Relaxed structures from a DFT study of a Si dangling bond (backed by three Si, a centre of the Pb family) near the interface of Si2N2O on Si(001)

They can include metastable forms and reference structures, such as a clean host or a free molecule. Learned potentials proposed many of the starting structures, and made any amorphous part.

A reaction's end (FH9N50O25Si161), relaxed in r2SCAN:
246
Lattice="11.5491 0 0 0 11.5491 0 -0.0578 0.2343 28.0609" pbc="T T T"
O 7.355 7.473 0.104
N 11.322 0.232 0.175
N 3.497 3.338 0.364
Si 9.488 3.914 0.72
Si 6.534 11.487 0.68
Si 1.377 0.339 0.894
Si 5.097 3.703 0.924
Si 5.892 7.631 0.864
Si 1.367 7.774 0.909
Si 9.697 0.1 0.989
Si 10.479 7.809 0.991
Si 2.071 4.029 1.142
Si 1.9 9.813 2.039
Si 5.814 1.813 2.107
Si 9.623 5.873 2.079
Si 5.963 9.643 2.1
Si 5.585 5.712 2.187
Si 9.523 2.065 2.251
Si 9.757 9.675 2.252
Si 1.671 2.091 2.412
Si 1.924 5.986 2.366
Si 7.645 5.815 3.445
Si 3.9 9.757 3.377
Si 3.808 1.917 3.484
Si 7.623 1.99 3.592
Si 11.475 5.777 3.595
Si 7.787 9.617 3.57
Si 0.095 9.748 3.614
Si 11.36 2.042 3.739
Si 3.828 5.93 3.691
Si 3.833 0.045 4.883
Si 3.836 3.881 4.866
Si 7.673 3.938 4.894
Si 7.685 7.703 4.912
Si 11.537 7.766 4.913
Si 3.87 7.897 4.915
Si 7.699 11.58 4.91
Si 11.515 0.076 5.008
Si 11.48 3.947 5.043
Si 5.746 3.937 6.247
Si 1.929 0.07 6.291
Si 5.76 0.058 6.257
Si 1.932 3.893 6.266
Si 9.547 3.934 6.329
Si 9.609 7.748 6.293
Si 1.928 7.784 6.269
Si 5.772 7.801 6.3
Si 9.583 11.594 6.329
Si 1.928 1.996 7.647
Si 5.766 2.009 7.606
Si 1.944 5.824 7.606
Si 5.74 5.84 7.635
Si 9.589 1.994 7.658
Si 9.595 5.836 7.681
Si 1.903 9.697 7.651
Si 5.767 9.72 7.667
Si 9.584 9.675 7.677
Si -0.013 1.997 8.99
Si 3.852 2.021 8.99
Si 7.667 2.004 9.005
Si 0.017 5.796 8.976
Si 3.826 5.815 9.01
Si 7.661 5.828 9.017
Si -0.014 9.687 9.015
Si 3.83 9.71 9.02
Si 7.671 9.717 9.049
Si 0.013 7.716 10.315
Si 3.825 7.748 10.333
Si 7.667 7.756 10.346
Si -0.009 0.09 10.356
Si 3.842 0.124 10.361
Si 7.673 0.118 10.399
Si 0.005 3.895 10.392
Si 3.822 3.903 10.414
Si 7.675 3.898 10.404
Si 9.63 7.718 11.638
Si 9.625 0.099 11.721
Si 1.918 0.158 11.719
Si 5.742 7.725 11.679
Si 1.913 7.75 11.699
Si 5.74 0.123 11.758
Si 1.899 3.893 11.816
Si 5.748 3.878 11.777
Si 9.624 3.886 11.759
Si 9.639 9.649 12.941
Si 1.91 9.737 12.951
Si 5.719 9.666 12.961
Si 5.763 5.822 13.082
Si 9.601 5.845 13.065
Si 1.923 5.861 13.127
Si 5.725 2.007 13.238
Si 9.676 1.976 13.173
Si 1.898 1.991 13.26
Si 7.681 9.54 14.196
Si 3.801 9.683 14.301
Si 0.004 9.831 14.28
Si 7.686 5.793 14.449
Si 11.499 5.968 14.437
Si 7.742 1.912 14.501
Si 3.881 5.812 14.478
Si -0.022 2.01 14.701
Si 3.803 1.977 14.697
Si 7.669 11.358 15.593
Si 3.793 7.803 15.701
Si 7.602 7.752 15.733
Si -0.006 8.005 15.67
Si 7.765 3.875 15.853
Si 0.078 4.138 15.911
Si 3.826 11.414 15.866
Si 3.835 4.023 16.037
Si 11.461 11.484 15.965
Si 9.561 8.261 16.896
Si 5.856 10.684 16.896
Si 1.877 7.873 17.078
Si 5.653 8.172 17.065
Si 5.88 3.665 17.235
Si 9.687 4.605 17.153
Si 1.887 11.067 17.222
Si 9.372 11.144 17.174
Si 1.908 4.691 17.369
O 9.219 1.021 18.018
N 1.718 6.343 18.031
N 1.938 9.425 17.97
N 9.097 9.611 18.053
N 6.071 2.182 18.249
H 10.296 3.332 18.203
O 5.33 7.256 18.427
N 2.075 0.619 18.509
F 0.068 2.062 18.532
Si 9.788 6.655 18.478
H 9.63 3.61 18.605
O 1.855 3.653 18.595
N 6.309 4.686 18.624
Si 6.136 0.483 18.735
N 8.266 7.176 19.089
Si 1.56 2.176 19.288
Si 5.494 5.969 19.434
Si 8.83 1.41 19.532
Si 6.617 3.244 19.504
Si 8.296 8.873 19.488
N 11.033 7.052 19.649
N 4.854 11.199 19.609
Si 3.314 0.362 19.703
Si 1.14 6.568 19.698
Si 1.67 9.467 19.676
N 7.464 0.469 19.904
N 8.241 3.009 19.947
H 7.91 6.69 19.908
O 6.81 9.385 19.94
N 3.276 2.026 20.003
N 4.107 5.142 20.006
O 0.081 9.658 19.996
N 2.107 7.926 20.347
O 10.07 1.143 20.525
Si 4.055 3.37 20.641
N 2.506 10.645 20.605
Si 10.855 8.423 20.724
O 5.668 3.084 20.819
N 1.335 5.337 20.809
O 6.285 6.477 20.826
Si 5.497 10.011 20.755
N 9.234 8.81 20.944
N 0.782 2.505 20.969
Si 3.004 5.47 21.259
N 4.725 8.582 21.436
Si 7.458 0.332 21.624
Si 10.833 2.088 21.616
Si 8.398 3.262 21.691
O 10 3.508 21.804
Si 1.34 3.894 21.785
Si 3.071 8.134 21.818
N 3.057 3.885 21.891
N 6 11.119 22.012
H 7.629 4.432 22.092
Si 5.908 7.447 22.108
O -0.024 8.217 22.19
Si 2.396 10.79 22.277
N 8.688 10.982 22.36
N 8.001 1.775 22.505
N 3.051 6.589 22.53
Si 8.68 9.299 22.491
N 7.169 8.471 22.747
O 3.584 11.726 22.757
O 1.045 11.425 22.85
N 2.579 9.268 22.986
Si 5.106 0.315 23.239
N 10.728 1.441 23.241
Si 9.121 0.726 23.422
N 5.159 2.026 23.394
H 6.041 2.52 23.423
N 0.805 4.274 23.446
N 5.379 6.383 23.466
H 6.779 8.817 23.626
Si 11.098 8.084 23.753
Si 0.796 1.093 23.896
O 7.943 6.054 23.862
N 10.529 6.507 23.936
N 9.73 9.133 23.923
N 2.19 2.125 23.972
Si 3.77 5.974 23.997
Si 3.865 2.608 24.303
Si 11.318 5.112 24.431
N 3.492 4.316 24.453
Si 6.523 5.962 24.611
Si 2.194 9.373 24.643
Si 1.884 3.679 24.67
Si 9.207 5.947 24.821
N 5.395 11.35 24.834
N 0.877 8.23 24.852
N 8.508 11.573 24.918
N 9.871 4.359 25.021
H 1.787 10.709 24.957
H 5.205 10.406 25.143
O 6.545 4.463 25.227
Si 9.196 10.041 25.288
N 3.205 6.787 25.417
O 0.558 0.719 25.462
O 3.459 9.302 25.735
O 6.431 7.106 25.777
N 0.651 5.556 25.892
Si 1.507 6.996 25.881
N 4.119 2.079 25.976
Si 5.404 0.973 26.081
O 8.067 9.194 26.114
N 6.85 1.954 26.159
O 8.914 6.69 26.239
N 9.782 1.744 26.337
N 1.624 3.255 26.342
O 10.402 10.495 26.294
Si 8.247 0.984 26.379
Si 9.755 3.439 26.448
Si 10.968 0.482 26.55
Si 6.867 3.623 26.603
Si 7.695 7.704 26.604
Si 3.552 7.951 26.65
Si 2.932 2.442 27.146
Si 0.787 4.434 27.262
N 8.362 3.889 27.368
N 1.991 7.687 27.396
O 5.434 11.658 27.473
O 5.776 4.244 27.582
H 10.019 8.185 27.641
N 10.781 3.985 27.702
O 4.717 8.032 27.733
O 2.398 1.021 27.79
N 8.134 0.286 28.014

A reaction's end (FH9N50O25Si161), relaxed in r2SCAN:
246
Lattice="11.5491 0 0 0 11.5491 0 -0.0578 0.2343 28.0609" pbc="T T T"
O 7.351 7.484 0.112
N 11.325 0.226 0.169
N 3.5 3.33 0.359
Si 9.492 3.909 0.723
Si 6.535 11.482 0.674
Si 1.38 0.331 0.893
Si 5.099 3.697 0.924
Si 5.885 7.633 0.872
Si 1.366 7.768 0.909
Si 9.699 0.095 0.985
Si 10.478 7.807 0.993
Si 2.075 4.02 1.142
Si 1.898 9.807 2.04
Si 5.815 1.809 2.106
Si 9.622 5.87 2.079
Si 5.959 9.646 2.103
Si 5.583 5.709 2.188
Si 9.526 2.059 2.251
Si 9.757 9.673 2.253
Si 1.671 2.084 2.413
Si 1.923 5.979 2.365
Si 7.644 5.814 3.445
Si 3.897 9.758 3.381
Si 3.807 1.916 3.485
Si 7.625 1.988 3.591
Si 11.474 5.776 3.597
Si 7.786 9.618 3.571
Si 0.093 9.748 3.617
Si 11.36 2.041 3.743
Si 3.825 5.928 3.691
Si 3.829 0.046 4.886
Si 3.834 3.881 4.868
Si 7.672 3.938 4.895
Si 7.683 7.703 4.913
Si 11.535 7.765 4.917
Si 3.867 7.897 4.915
Si 7.699 11.581 4.911
Si 11.513 0.075 5.014
Si 11.476 3.947 5.047
Si 5.744 3.938 6.248
Si 1.927 0.072 6.297
Si 5.759 0.062 6.257
Si 1.929 3.895 6.269
Si 9.542 3.937 6.336
Si 9.605 7.75 6.297
Si 1.925 7.786 6.272
Si 5.77 7.803 6.3
Si 9.579 11.596 6.335
Si 5.764 2.012 7.608
Si 1.941 5.827 7.611
Si 5.737 5.842 7.637
Si 1.924 1.999 7.651
Si 9.583 1.997 7.665
Si 9.589 5.841 7.689
Si 1.902 9.698 7.658
Si 5.765 9.725 7.664
Si 9.579 9.676 7.684
Si -0.017 2.003 8.995
Si 3.85 2.026 8.993
Si 7.659 2.009 9.013
Si 0.013 5.802 8.981
Si 3.825 5.819 9.013
Si 7.652 5.836 9.027
Si -0.017 9.692 9.02
Si 3.834 9.715 9.022
Si 7.661 9.722 9.054
Si 0.008 7.723 10.321
Si 3.832 7.753 10.334
Si -0.015 0.096 10.362
Si 3.841 0.13 10.364
Si 7.664 0.121 10.406
Si -0.001 3.901 10.397
Si 3.822 3.908 10.417
Si 7.666 3.905 10.413
Si 7.649 7.766 10.359
Si 9.618 7.729 11.637
Si 9.618 0.109 11.726
Si 1.917 0.168 11.719
Si 5.728 7.721 11.712
Si 1.922 7.764 11.693
Si 5.731 0.131 11.77
Si 1.899 3.903 11.814
Si 5.74 3.884 11.793
Si 9.617 3.896 11.763
Si 9.629 9.658 12.945
Si 1.909 9.748 12.952
Si 5.695 9.678 12.979
Si 5.764 5.812 13.125
Si 1.932 5.878 13.113
Si 9.581 5.86 13.062
Si 9.661 1.985 13.177
Si 1.896 2 13.259
Si 5.726 2.013 13.255
Si 7.666 9.539 14.193
Si 3.776 9.706 14.337
Si 0.003 9.838 14.278
Si 11.502 6.008 14.385
Si 7.739 1.938 14.528
Si 3.862 5.809 14.507
Si 7.697 5.766 14.491
Si -0.026 2.043 14.687
Si 3.795 1.99 14.707
Si 7.658 11.362 15.58
Si 3.781 7.813 15.717
Si 7.594 7.753 15.728
Si -0.015 8.011 15.665
Si 0.035 4.198 15.834
Si 7.843 3.868 15.934
Si 3.8 11.448 15.911
Si 11.438 11.504 15.943
Si 3.822 4.012 16.078
Si 9.554 8.232 16.889
Si 5.851 10.699 16.895
Si 1.86 7.878 17.08
Si 5.65 8.183 17.064
Si 5.9 3.671 17.232
Si 9.357 11.126 17.157
Si 9.796 4.425 17.335
Si 1.828 4.656 17.327
Si 1.828 11.116 17.257
O 9.242 1.006 17.988
N 1.701 6.314 18.025
N 1.908 9.455 17.98
N 9.105 9.596 18.04
N 6.072 2.2 18.272
F 10.302 3.318 18.426
O 5.312 7.273 18.432
O 1.552 3.526 18.498
Si 9.772 6.601 18.455
N 1.931 0.67 18.603
N 6.294 4.699 18.628
Si 6.16 0.501 18.728
N 8.255 7.175 19.065
Si 1.724 2.215 19.422
Si 5.487 5.982 19.425
Si 8.849 1.482 19.478
Si 6.621 3.271 19.519
Si 8.3 8.864 19.466
N 11.034 7.085 19.613
N 4.858 11.216 19.598
Si 3.318 0.351 19.71
Si 1.119 6.571 19.675
Si 1.663 9.465 19.685
N 7.5 0.487 19.876
H 7.898 6.685 19.879
O 6.814 9.39 19.926
N 3.365 2.051 19.981
N 8.214 3.026 19.986
N 4.09 5.147 20.001
O 0.089 9.681 20.04
N 2.111 7.919 20.339
O 10.112 1.164 20.442
N 2.528 10.635 20.606
Si 4.099 3.42 20.669
Si 10.849 8.423 20.713
Si 5.509 10.013 20.744
N 1.316 5.33 20.787
O 6.269 6.472 20.827
N 0.792 2.498 20.933
O 5.689 3.134 20.856
N 9.231 8.811 20.927
Si 2.98 5.481 21.247
H 9.578 5.843 21.308
N 4.729 8.588 21.431
Si 7.493 0.331 21.589
Si 10.834 2.062 21.587
Si 8.409 3.255 21.704
H 8.974 6.097 21.652
O 10.023 3.481 21.802
Si 1.318 3.911 21.783
Si 3.078 8.133 21.809
N 3.034 3.886 21.876
N 6.024 11.13 21.986
Si 5.908 7.449 22.105
H 7.633 4.385 22.186
O -0.036 8.18 22.182
Si 2.421 10.783 22.279
N 8.711 10.973 22.339
N 8.025 1.756 22.499
N 3.049 6.586 22.523
Si 8.687 9.293 22.476
N 7.178 8.462 22.741
O 3.61 11.733 22.727
O 1.07 11.423 22.838
N 2.591 9.263 22.986
Si 5.134 0.323 23.218
N 10.746 1.415 23.213
Si 9.131 0.709 23.411
N 5.165 2.035 23.383
H 6.043 2.536 23.42
N 0.794 4.264 23.44
N 5.38 6.386 23.468
H 6.818 8.768 23.647
Si 11.098 8.075 23.749
Si 0.805 1.082 23.888
O 7.945 6.065 23.886
N 9.734 9.127 23.913
N 2.192 2.123 23.959
Si 3.771 5.973 23.994
N 10.53 6.506 23.97
Si 3.868 2.603 24.3
N 3.489 4.313 24.44
Si 11.312 5.103 24.437
Si 6.519 5.964 24.621
Si 2.198 9.364 24.643
Si 1.883 3.675 24.667
Si 9.207 5.942 24.846
N 0.883 8.221 24.845
N 5.406 11.353 24.814
H 1.79 10.702 24.949
N 8.516 11.561 24.909
N 9.868 4.351 25.027
H 5.234 10.403 25.115
O 6.542 4.461 25.229
Si 9.203 10.03 25.281
N 3.208 6.784 25.414
O 0.56 0.711 25.452
O 3.461 9.298 25.735
O 6.425 7.106 25.788
N 0.668 5.536 25.885
Si 1.51 6.987 25.878
N 4.121 2.071 25.969
Si 5.411 0.967 26.071
N 6.856 1.949 26.148
O 8.073 9.182 26.105
N 9.787 1.733 26.327
N 1.627 3.239 26.336
O 8.907 6.675 26.267
O 10.409 10.484 26.286
Si 8.251 0.975 26.37
Si 10.973 0.472 26.544
Si 9.757 3.427 26.452
Si 6.87 3.616 26.602
Si 7.692 7.702 26.615
Si 3.551 7.947 26.652
Si 2.937 2.431 27.144
Si 0.793 4.418 27.262
N 8.364 3.876 27.37
N 1.988 7.679 27.393
O 5.441 11.649 27.46
O 5.779 4.235 27.582
H 10.019 8.188 27.642
N 10.785 3.977 27.701
O 4.712 8.029 27.738
O 2.403 1.011 27.789
N 8.137 0.281 28.007

A reaction's end (FH9N50O25Si161), relaxed in r2SCAN:
246
Lattice="11.5491 0 0 0 11.5491 0 -0.0578 0.2343 28.0609" pbc="T T T"
O 7.36 7.468 0.111
N 11.326 0.226 0.176
N 3.503 3.335 0.362
Si 9.493 3.907 0.717
Si 6.538 11.479 0.675
Si 1.381 0.333 0.898
Si 5.104 3.699 0.921
Si 5.894 7.628 0.867
Si 1.365 7.769 0.906
Si 9.7 0.095 0.989
Si 10.477 7.807 0.988
Si 2.076 4.024 1.143
Si 1.896 9.808 2.039
Si 5.813 1.809 2.103
Si 9.619 5.869 2.073
Si 5.96 9.642 2.099
Si 9.521 2.062 2.249
Si 5.583 5.709 2.185
Si 9.754 9.671 2.251
Si 1.668 2.088 2.413
Si 1.918 5.983 2.364
Si 7.642 5.815 3.442
Si 3.895 9.757 3.375
Si 3.805 1.919 3.48
Si 7.621 1.99 3.589
Si 11.467 5.777 3.593
Si 7.783 9.618 3.569
Si 0.088 9.748 3.613
Si 11.353 2.046 3.738
Si 3.823 5.93 3.687
Si 3.822 0.047 4.878
Si 3.827 3.883 4.864
Si 7.665 3.939 4.893
Si 7.676 7.704 4.91
Si 11.525 7.766 4.912
Si 3.86 7.898 4.911
Si 7.692 11.583 4.906
Si 11.502 0.079 5.004
Si 11.467 3.951 5.044
Si 5.75 0.064 6.249
Si 5.735 3.941 6.244
Si 1.916 0.078 6.283
Si 1.919 3.899 6.263
Si 9.533 3.94 6.334
Si 1.915 7.788 6.263
Si 5.761 7.805 6.295
Si 9.596 7.752 6.294
Si 9.57 11.599 6.33
Si 1.91 2.001 7.641
Si 5.751 2.013 7.602
Si 1.928 5.831 7.604
Si 5.725 5.846 7.632
Si 1.883 9.706 7.639
Si 9.57 1.999 7.662
Si 9.576 5.844 7.687
Si 5.751 9.728 7.656
Si 9.565 9.679 7.679
Si 3.833 2.028 8.981
Si 7.645 2.011 9.008
Si 11.52 2.005 8.989
Si 0.001 5.806 8.977
Si 3.81 5.825 9.005
Si 7.638 5.84 9.023
Si 3.81 9.725 8.999
Si 7.646 9.726 9.047
Si 11.52 9.697 9.011
Si -0.006 7.73 10.314
Si 3.801 7.771 10.31
Si 3.819 0.13 10.35
Si 7.647 0.122 10.401
Si 11.52 0.098 10.356
Si -0.017 3.904 10.391
Si 3.8 3.909 10.403
Si 7.646 3.908 10.406
Si 7.628 7.771 10.353
Si 9.602 7.74 11.626
Si 9.603 0.111 11.719
Si 1.901 0.168 11.715
Si 1.905 7.766 11.688
Si 5.689 7.75 11.684
Si 5.706 0.13 11.756
Si 1.881 3.903 11.809
Si 5.712 3.889 11.777
Si 9.598 3.9 11.754
Si 1.899 9.748 12.949
Si 9.617 9.663 12.943
Si 9.557 5.871 13.043
Si 5.684 9.688 12.984
Si 5.691 5.842 13.073
Si 1.903 5.877 13.109
Si 5.695 2.011 13.232
Si 9.64 1.988 13.167
Si 1.874 2 13.256
Si 7.66 9.567 14.204
Si 3.764 9.702 14.34
Si -0.005 9.828 14.275
Si 7.617 5.827 14.395
Si 11.476 5.993 14.381
Si 7.703 1.948 14.496
Si 3.826 5.803 14.515
Si 3.774 1.984 14.703
Si 11.5 2.041 14.683
Si 7.657 11.392 15.598
Si 3.767 7.808 15.724
Si 7.586 7.762 15.717
Si -0.029 7.997 15.661
Si 7.732 3.944 15.784
Si 11.51 4.188 15.841
Si 3.794 11.445 15.912
Si 11.434 11.495 15.937
Si 3.794 3.992 16.097
Si 9.548 8.224 16.897
Si 5.847 10.701 16.897
Si 1.843 7.866 17.083
Si 5.647 8.183 17.059
Si 5.898 3.676 17.226
Si 9.6 4.463 17.181
Si 9.369 11.12 17.172
Si 1.778 4.645 17.311
Si 1.823 11.107 17.257
O 9.327 0.984 18.04
H 9.683 3.225 17.952
N 1.684 6.294 18.032
N 1.897 9.448 17.981
N 9.098 9.589 18.044
N 6.125 2.2 18.256
Si 9.761 6.579 18.441
O 5.328 7.268 18.428
O 1.421 3.502 18.523
N 1.94 0.662 18.607
N 6.334 4.697 18.62
Si 6.181 0.501 18.728
N 8.263 7.155 19.091
H 0.086 4 19.191
Si 5.524 5.98 19.42
Si 8.876 1.462 19.512
Si 1.738 2.182 19.451
Si 6.677 3.269 19.506
Si 8.305 8.848 19.476
F 10.818 4.31 19.574
N 11.031 7.082 19.612
N 4.878 11.221 19.608
Si 3.338 0.343 19.707
Si 1.117 6.568 19.692
Si 1.659 9.464 19.688
N 7.517 0.48 19.886
H 7.932 6.672 19.922
O 6.821 9.386 19.927
N 3.389 2.061 19.951
N 8.264 3.016 20.001
N 4.129 5.137 19.992
O 0.087 9.683 20.048
N 2.114 7.92 20.341
O 10.147 1.182 20.477
N 2.536 10.635 20.603
Si 4.14 3.418 20.66
Si 10.851 8.415 20.712
O 5.728 3.116 20.835
N 1.374 5.325 20.794
O 6.283 6.473 20.833
Si 5.523 10.01 20.751
N 9.232 8.792 20.94
N 0.831 2.482 20.977
Si 3.029 5.479 21.246
N 4.739 8.588 21.432
Si 7.503 0.33 21.603
Si 10.856 2.073 21.638
Si 8.433 3.256 21.722
Si 1.368 3.911 21.803
Si 3.087 8.133 21.809
O 10.034 3.474 21.899
N 3.086 3.881 21.88
N 6.036 11.127 21.994
Si 5.918 7.449 22.111
H 7.676 4.422 22.154
O -0.022 8.187 22.179
Si 2.432 10.783 22.277
N 8.726 10.972 22.345
N 8.033 1.756 22.515
N 3.072 6.586 22.522
Si 8.693 9.289 22.485
O 3.622 0.193 22.708
N 7.176 8.474 22.75
O 1.087 11.423 22.849
N 2.604 9.264 22.986
Si 5.14 0.324 23.219
N 10.762 1.399 23.248
Si 9.141 0.704 23.426
N 5.179 2.035 23.389
H 6.061 2.528 23.438
N 0.824 4.266 23.446
N 5.392 6.384 23.47
H 6.794 8.813 23.634
Si 11.106 8.068 23.742
Si 0.825 1.073 23.911
O 7.954 6.058 23.872
N 10.538 6.493 23.94
N 9.741 9.118 23.919
N 2.208 2.121 23.969
Si 3.785 5.973 23.998
Si 3.884 2.605 24.308
N 3.505 4.313 24.45
Si 11.324 5.098 24.429
Si 6.534 5.958 24.617
Si 2.203 9.359 24.641
Si 1.9 3.674 24.68
Si 9.217 5.935 24.829
N 0.889 8.213 24.839
N 5.398 11.349 24.816
N 8.517 11.55 24.916
N 9.881 4.345 25.021
H 1.789 10.693 24.953
H 5.213 10.401 25.118
O 6.554 4.453 25.222
Si 9.212 10.022 25.288
N 3.214 6.782 25.415
O 0.586 0.708 25.477
O 3.465 9.296 25.734
O 6.44 7.094 25.788
N 0.67 5.536 25.884
Si 1.516 6.984 25.877
N 4.13 2.072 25.978
Si 5.414 0.962 26.074
N 6.861 1.942 26.147
O 8.085 9.176 26.116
N 9.793 1.728 26.324
N 1.634 3.241 26.344
O 8.924 6.671 26.25
O 10.422 10.481 26.286
Si 8.256 0.969 26.373
Si 9.764 3.423 26.447
Si 10.98 0.47 26.551
Si 6.875 3.611 26.598
Si 7.706 7.691 26.613
Si 3.556 7.946 26.652
Si 2.943 2.432 27.152
Si 0.795 4.421 27.263
N 8.37 3.873 27.363
N 1.993 7.678 27.392
O 5.445 11.642 27.461
O 5.784 4.232 27.577
H 10.018 8.187 27.638
N 10.788 3.973 27.7
O 4.721 8.028 27.732
O 2.41 1.013 27.797
N 8.14 0.279 28.009

A reaction's end (FH9N50O25Si161), relaxed in r2SCAN:
246
Lattice="11.5491 0 0 0 11.5491 0 -0.0578 0.2343 28.0609" pbc="T T T"
O 7.354 7.48 0.105
N 11.323 0.233 0.166
N 3.496 3.332 0.358
Si 9.489 3.912 0.718
Si 6.536 11.485 0.675
Si 1.377 0.333 0.891
Si 5.096 3.699 0.92
Si 5.889 7.63 0.867
Si 1.362 7.767 0.909
Si 9.697 0.098 0.982
Si 10.475 7.808 0.992
Si 2.07 4.023 1.137
Si 1.897 9.809 2.036
Si 5.814 1.811 2.104
Si 9.621 5.87 2.078
Si 5.961 9.644 2.099
Si 9.524 2.062 2.248
Si 5.584 5.709 2.185
Si 9.756 9.675 2.25
Si 1.67 2.086 2.409
Si 1.921 5.98 2.364
Si 7.643 5.813 3.444
Si 3.897 9.758 3.376
Si 3.806 1.917 3.482
Si 7.624 1.989 3.589
Si 11.472 5.775 3.596
Si 7.786 9.618 3.568
Si 0.093 9.748 3.614
Si 11.359 2.041 3.739
Si 3.825 5.928 3.688
Si 3.829 0.045 4.883
Si 3.834 3.88 4.865
Si 7.672 3.937 4.894
Si 7.683 7.703 4.91
Si 11.534 7.765 4.914
Si 3.867 7.896 4.912
Si 7.699 11.581 4.908
Si 11.513 0.075 5.01
Si 11.476 3.946 5.045
Si 5.744 3.937 6.245
Si 1.928 0.071 6.294
Si 5.758 0.06 6.254
Si 1.929 3.894 6.266
Si 9.543 3.935 6.333
Si 9.605 7.748 6.294
Si 1.925 7.785 6.269
Si 5.77 7.802 6.296
Si 9.58 11.595 6.332
Si 1.925 1.997 7.649
Si 5.764 2.01 7.606
Si 1.942 5.826 7.607
Si 5.738 5.841 7.633
Si 9.584 1.995 7.662
Si 9.59 5.839 7.685
Si 1.902 9.697 7.654
Si 5.766 9.722 7.661
Si 9.579 9.675 7.681
Si -0.017 2.001 8.993
Si 3.851 2.025 8.99
Si 7.661 2.006 9.01
Si 0.014 5.8 8.977
Si 3.825 5.817 9.008
Si 7.653 5.832 9.022
Si -0.017 9.689 9.017
Si 3.834 9.711 9.018
Si 7.662 9.718 9.051
Si 0.009 7.719 10.319
Si 3.831 7.749 10.331
Si -0.014 0.093 10.358
Si 3.843 0.126 10.359
Si 7.664 0.117 10.402
Si 0 3.9 10.395
Si 3.824 3.907 10.414
Si 7.667 3.903 10.409
Si 7.653 7.761 10.355
Si 9.62 7.721 11.637
Si 9.617 0.102 11.721
Si 1.919 0.162 11.714
Si 5.731 7.719 11.703
Si 1.921 7.758 11.691
Si 5.733 0.129 11.767
Si 1.9 3.901 11.812
Si 5.742 3.883 11.789
Si 9.618 3.893 11.76
Si 1.911 9.743 12.948
Si 9.63 9.652 12.942
Si 5.698 9.673 12.972
Si 5.769 5.814 13.119
Si 1.931 5.873 13.116
Si 9.586 5.853 13.067
Si 9.659 1.98 13.17
Si 1.899 1.995 13.25
Si 5.728 2.013 13.251
Si 7.667 9.535 14.19
Si 3.781 9.698 14.328
Si 0.005 9.826 14.272
Si 11.504 5.992 14.402
Si 7.74 1.941 14.525
Si 3.868 5.809 14.5
Si 7.697 5.769 14.491
Si -0.024 2.027 14.672
Si 3.796 1.988 14.702
Si 7.654 11.362 15.57
Si 3.785 7.809 15.715
Si 7.599 7.755 15.733
Si -0.013 8.007 15.668
Si 7.836 3.871 15.934
Si 0.036 4.176 15.853
Si 3.813 11.441 15.897
Si 11.447 11.487 15.939
Si 3.828 4.014 16.069
Si 9.555 8.261 16.894
Si 5.855 10.698 16.895
Si 1.864 7.875 17.081
Si 5.652 8.182 17.067
Si 5.896 3.669 17.238
Si 9.343 11.139 17.155
Si 9.777 4.478 17.327
Si 1.847 4.66 17.334
Si 1.857 11.102 17.252
H 0.152 1.957 17.581
O 9.19 1.029 17.977
N 1.701 6.317 18.027
N 1.923 9.446 17.982
H 11.292 1.58 18.068
N 9.095 9.617 18.051
N 6.058 2.198 18.284
Si 9.773 6.632 18.449
O 5.313 7.275 18.436
O 1.639 3.547 18.528
F 10.223 3.487 18.537
N 2.007 0.66 18.59
N 6.289 4.699 18.632
Si 6.158 0.495 18.733
N 8.258 7.178 19.079
Si 1.757 2.203 19.419
Si 5.487 5.984 19.432
Si 8.822 1.485 19.483
Si 6.606 3.273 19.529
Si 8.301 8.867 19.479
N 11.026 7.073 19.629
N 4.871 11.195 19.604
Si 3.341 0.337 19.725
Si 1.115 6.567 19.68
Si 1.668 9.46 19.687
N 7.492 0.479 19.885
H 7.912 6.686 19.898
O 6.817 9.385 19.94
N 3.382 2.034 20.018
N 8.193 3.019 19.996
N 4.093 5.149 20.011
O 0.089 9.673 20.028
N 2.109 7.915 20.344
O 10.11 1.173 20.418
N 2.529 10.629 20.613
Si 4.099 3.418 20.687
Si 10.853 8.421 20.719
N 1.315 5.329 20.79
O 6.273 6.476 20.831
Si 5.515 10.007 20.758
N 0.799 2.491 20.918
O 5.691 3.148 20.877
N 9.233 8.8 20.941
Si 2.977 5.482 21.252
N 4.727 8.587 21.44
Si 7.488 0.339 21.598
Si 10.836 2.068 21.568
Si 8.418 3.271 21.7
O 10.034 3.494 21.777
Si 1.315 3.907 21.776
Si 3.075 8.132 21.816
N 3.029 3.889 21.884
N 6.023 11.132 21.998
Si 5.909 7.449 22.111
H 7.689 4.442 22.164
O -0.022 8.202 22.186
Si 2.418 10.779 22.285
N 8.712 10.981 22.339
N 8.03 1.771 22.5
N 3.041 6.586 22.529
Si 8.685 9.298 22.483
N 7.168 8.478 22.745
O 3.607 11.727 22.737
O 1.066 11.42 22.84
N 2.589 9.261 22.995
Si 5.129 0.322 23.227
N 10.747 1.424 23.198
Si 9.135 0.719 23.409
N 5.163 2.034 23.388
H 6.041 2.534 23.423
N 0.789 4.255 23.434
N 5.375 6.386 23.468
H 6.785 8.819 23.629
Si 11.097 8.078 23.747
Si 0.803 1.087 23.881
O 7.938 6.071 23.869
N 10.526 6.502 23.935
N 9.732 9.129 23.917
N 2.193 2.122 23.958
Si 3.768 5.974 23.996
Si 3.866 2.604 24.303
N 3.486 4.314 24.442
Si 11.307 5.102 24.422
Si 6.519 5.968 24.616
Si 2.191 9.365 24.65
Si 1.879 3.675 24.663
Si 9.203 5.949 24.824
N 0.875 8.22 24.849
N 5.402 11.351 24.823
N 8.518 11.569 24.906
N 9.861 4.356 25.015
H 1.778 10.702 24.955
H 5.217 10.405 25.128
O 6.545 4.465 25.225
Si 9.202 10.037 25.282
O 0.55 0.718 25.443
N 3.205 6.785 25.415
O 3.451 9.3 25.744
O 6.427 7.109 25.783
N 0.661 5.536 25.872
Si 1.506 6.985 25.877
N 4.119 2.074 25.971
Si 5.407 0.97 26.076
N 6.852 1.952 26.148
O 8.07 9.192 26.107
O 8.913 6.689 26.243
N 9.783 1.742 26.325
N 1.623 3.241 26.334
O 10.407 10.491 26.288
Si 8.249 0.981 26.368
Si 9.751 3.437 26.445
Si 10.969 0.481 26.541
Si 6.867 3.621 26.599
Si 7.695 7.706 26.606
Si 3.546 7.945 26.655
Si 2.932 2.434 27.143
Si 0.789 4.422 27.255
N 8.36 3.885 27.366
N 1.984 7.672 27.394
O 5.437 11.654 27.466
O 5.772 4.238 27.576
H 10.017 8.186 27.641
N 10.779 3.986 27.694
O 4.711 8.026 27.737
O 2.4 1.013 27.785
N 8.136 0.285 28.004
